Relaxed structures: SiBiTe3

In SiBiTe3, a fraction x of the Si atoms was replaced by Ge. Every composition used one cell of 10 atoms with 2 of these sites, and the atoms and the lattice relaxed.

SiBiTe3 (P-31m), relaxed in rev-vdW-DF2 (Quantum ESPRESSO):
{"group": "P-31m", "cell": {"a": 7.323, "c": 7.236}, "sites": [["Bi", "2c", "1/3", "2/3", 0], ["Si", "2e", 0, 0, 0.161], ["Te", "6k", 0, 0.3279, 0.277]]}

SiBiTe3 (P-31m), relaxed in LDA (VASP):
{"group": "P-31m", "cell": {"a": 7.231, "c": 6.968}, "sites": [["Bi", "2c", "1/3", "2/3", 0], ["Si", "2e", 0, 0, 0.1653], ["Te", "6k", 0, 0.3294, 0.2851]]}

SiBiTe3 (P-31m), relaxed in BEEF-vdW (VASP):
{"group": "P-31m", "cell": {"a": 7.426, "c": 7.763}, "sites": [["Bi", "2c", "1/3", "2/3", 0], ["Si", "2e", 0, 0, 0.1499], ["Te", "6k", 0, 0.3236, 0.2596]]}

SiBiTe3 (P-31m), relaxed in HSE06+D3(BJ) (VASP):
{"group": "P-31m", "cell": {"a": 7.166, "c": 6.953}, "sites": [["Bi", "2c", "1/3", "2/3", 0], ["Si", "2e", 0, 0, 0.165], ["Te", "6k", 0, 0.3292, 0.2848]]}

SiBiTe3 (P-31m), relaxed in PBEsol+D3 (SIESTA):
{"group": "P-31m", "cell": {"a": 7.241, "c": 6.86}, "sites": [["Bi", "2c", "1/3", "2/3", 0], ["Si", "2e", 0, 0, 0.1686], ["Te", "6k", 0, 0.3307, 0.292]]}

SiGeBi2Te6 (P31m), relaxed in rev-vdW-DF2 (Quantum ESPRESSO):
{"group": "P31m", "cell": {"a": 7.358, "c": 7.215}, "sites": [["Bi", "2b", "1/3", "2/3", 0.003], ["Ge", "1a", 0, 0, 0.1587], ["Si", "1a", 0, 0, 0.8291], ["Te", "3c", 0, 0.3353, 0.2799], ["Te", "3c", 0, 0.6717, 0.7221]]}

SiGeBi2Te6 (P31m), relaxed in LDA (VASP):
{"group": "P31m", "cell": {"a": 7.268, "c": 6.926}, "sites": [["Bi", "2b", "1/3", "2/3", 0.0029], ["Ge", "1a", 0, 0, 0.164], ["Si", "1a", 0, 0, 0.8236], ["Te", "3c", 0, 0.3378, 0.2895], ["Te", "3c", 0, 0.6702, 0.7127]]}

SiGeBi2Te6 (P31m), relaxed in BEEF-vdW (VASP):
{"group": "P31m", "cell": {"a": 7.467, "c": 7.735}, "sites": [["Bi", "2b", "1/3", "2/3", 0.0031], ["Ge", "1a", 0, 0, 0.1481], ["Si", "1a", 0, 0, 0.8387], ["Te", "3c", 0, 0.3334, 0.2634], ["Te", "3c", 0, 0.6758, 0.7389]]}

SiGeBi2Te6 (P31m), relaxed in HSE06+D3(BJ) (VASP):
{"group": "P31m", "cell": {"a": 7.199, "c": 6.934}, "sites": [["Bi", "2b", "1/3", "2/3", 0.0022], ["Ge", "1a", 0, 0, 0.1632], ["Si", "1a", 0, 0, 0.8254], ["Te", "3c", 0, 0.3371, 0.2883], ["Te", "3c", 0, 0.6703, 0.7141]]}

SiGeBi2Te6 (P31m), relaxed in PBEsol+D3 (SIESTA):
{"group": "P31m", "cell": {"a": 7.282, "c": 6.802}, "sites": [["Bi", "2b", "1/3", "2/3", 0.0019], ["Ge", "1a", 0, 0, 0.1689], ["Si", "1a", 0, 0, 0.8208], ["Te", "3c", 0, 0.3406, 0.2973], ["Te", "3c", 0, 0.669, 0.7049]]}

GeBiTe3 (P-31m), relaxed in rev-vdW-DF2 (Quantum ESPRESSO):
{"group": "P-31m", "cell": {"a": 7.393, "c": 7.182}, "sites": [["Bi", "2c", "1/3", "2/3", 0], ["Ge", "2e", 0, 0, 0.1689], ["Te", "6k", 0, 0.336, 0.2813]]}

GeBiTe3 (P-31m), relaxed in HSE06+D3(BJ) (VASP):
{"group": "P-31m", "cell": {"a": 7.235, "c": 6.906}, "sites": [["Bi", "2c", "1/3", "2/3", 0], ["Ge", "2e", 0, 0, 0.1734], ["Te", "6k", 0, 0.3378, 0.2897]]}

GeBiTe3 (P-31m), relaxed in PBEsol+D3 (SIESTA):
{"group": "P-31m", "cell": {"a": 7.335, "c": 6.735}, "sites": [["Bi", "2c", "1/3", "2/3", 0], ["Ge", "2e", 0, 0, 0.18], ["Te", "6k", 0, 0.3409, 0.3005]]}
